Relaxed point defects in Mn5Co (Cmmm)

Each is one defect in a periodic cell, named by the atoms that it adds and removes. Nearby atoms may have rearranged, and its site needn't be the most stable one. Unless it was free, the lattice is the bulk crystal's, which may come from another functional.

One Co vacancy (Co9Mn50, net moment 0.6 μB), relaxed in r2SCAN:
59
Lattice="-4.245 0 8.4872 8.4901 0 4.2436 0 9.0434 4.2436" pbc="T T T"
Mn 0.023 1.424 2.157
Co -0.021 4.494 2.161
Mn 2.108 1.388 4.214
Mn 6.353 1.421 4.278
Mn -0.014 2.994 4.269
Mn 4.225 2.995 4.261
Mn 2.105 4.474 4.277
Mn -0.015 5.952 4.293
Mn -0.02 1.458 6.4
Mn 4.25 1.46 6.4
Mn 2.109 2.939 6.374
Mn -2.147 2.955 6.427
Mn 6.375 2.959 6.402
Co -0.017 4.453 6.401
Co 4.232 4.452 6.393
Mn 2.108 5.919 6.404
Mn 6.325 5.988 6.395
Mn 0.023 7.523 6.403
Mn 4.188 7.523 6.397
Mn 2.107 1.421 8.503
Mn 6.348 1.419 8.543
Mn -0.028 2.994 8.532
Mn 4.232 3.002 8.523
Mn 2.102 4.445 8.519
Mn -2.136 4.502 8.523
Mn 6.354 4.473 8.528
Mn 4.222 5.944 8.51
Mn -0.006 5.954 8.509
Mn -2.142 7.526 8.539
Mn 6.348 7.526 8.52
Mn 2.11 7.565 8.46
Mn 8.427 8.994 8.472
Mn -2.145 1.383 8.582
Mn -0.06 8.996 8.572
Mn 4.274 8.997 8.569
Mn -0.056 1.424 10.639
Mn 4.208 1.458 10.643
Mn -2.142 3.029 10.638
Mn 2.086 2.958 10.642
Co -0.017 4.495 10.64
Co 4.228 4.474 10.643
Mn 2.113 5.993 10.615
Mn 6.37 5.989 10.644
Mn -0.015 7.488 10.642
Mn 4.248 7.489 10.643
Co 2.118 8.997 10.608
Mn -2.144 6.009 10.667
Co -2.152 8.993 10.677
Co 6.379 8.995 10.655
Mn 2.108 7.528 12.743
Mn 0.025 8.995 12.713
Mn 4.234 3.003 12.775
Mn 2.102 4.474 12.757
Mn 4.224 5.945 12.763
Mn -0.02 5.953 12.772
Mn -2.143 7.559 12.828
Mn 4.228 8.995 12.764
Mn 4.206 7.487 14.885
Co 2.077 8.995 14.874

One Mn vacancy (Co10Mn49, net moment 3 μB), relaxed in r2SCAN:
59
Lattice="-4.245 0 8.4872 8.4901 0 4.2436 0 9.0434 4.2436" pbc="T T T"
Mn -0.033 1.364 2.009
Mn 6.465 1.335 4.238
Mn 2.109 1.439 4.247
Mn -0.03 2.98 4.191
Mn 4.261 2.997 4.241
Mn 2.101 4.443 4.224
Mn -0.025 5.915 4.239
Mn -0.02 1.477 6.348
Mn 6.347 2.957 6.345
Co -0.038 4.459 6.338
Mn 2.079 6 6.341
Mn -0.028 7.609 6.258
Mn 4.203 1.477 6.379
Mn -2.174 2.957 6.381
Mn 2.097 2.981 6.365
Co 4.223 4.486 6.371
Co 8.458 4.488 6.361
Mn 6.346 6.02 6.388
Mn 4.209 7.495 6.362
Co 2.137 9.011 6.402
Mn -0.029 5.971 8.431
Mn -2.288 1.334 8.48
Mn 2.078 1.439 8.48
Mn 6.331 1.44 8.484
Mn -0.073 2.997 8.478
Mn 4.21 3.004 8.536
Mn -2.162 4.521 8.482
Mn 2.091 4.488 8.483
Mn 6.343 4.455 8.484
Mn 4.254 5.978 8.488
Mn -2.15 7.535 8.482
Mn 2.103 7.536 8.486
Mn 6.469 7.641 8.486
Mn -0.025 9.018 8.452
Mn 4.252 9.007 8.49
Mn -0.028 1.481 10.604
Mn -2.165 2.955 10.578
Mn 2.103 2.975 10.625
Co -0.041 4.489 10.596
Co 4.22 4.516 10.628
Mn -2.166 6.019 10.622
Mn 2.084 5.994 10.601
Mn 6.355 6.018 10.586
Mn -0.021 7.498 10.587
Mn 4.201 7.499 10.619
Co -2.107 9.01 10.564
Co 2.091 9.01 10.605
Co 6.289 9.009 10.646
Mn 4.209 1.367 10.708
Mn 4.206 3.061 12.727
Mn 2.081 4.532 12.742
Mn -0.08 5.979 12.725
Mn 2.072 7.536 12.72
Mn -2.284 7.641 12.729
Mn -0.071 9.012 12.72
Mn 4.211 5.996 12.775
Mn 4.206 9.001 12.758
Co 2.044 9.008 14.808
Mn 4.214 7.611 14.957
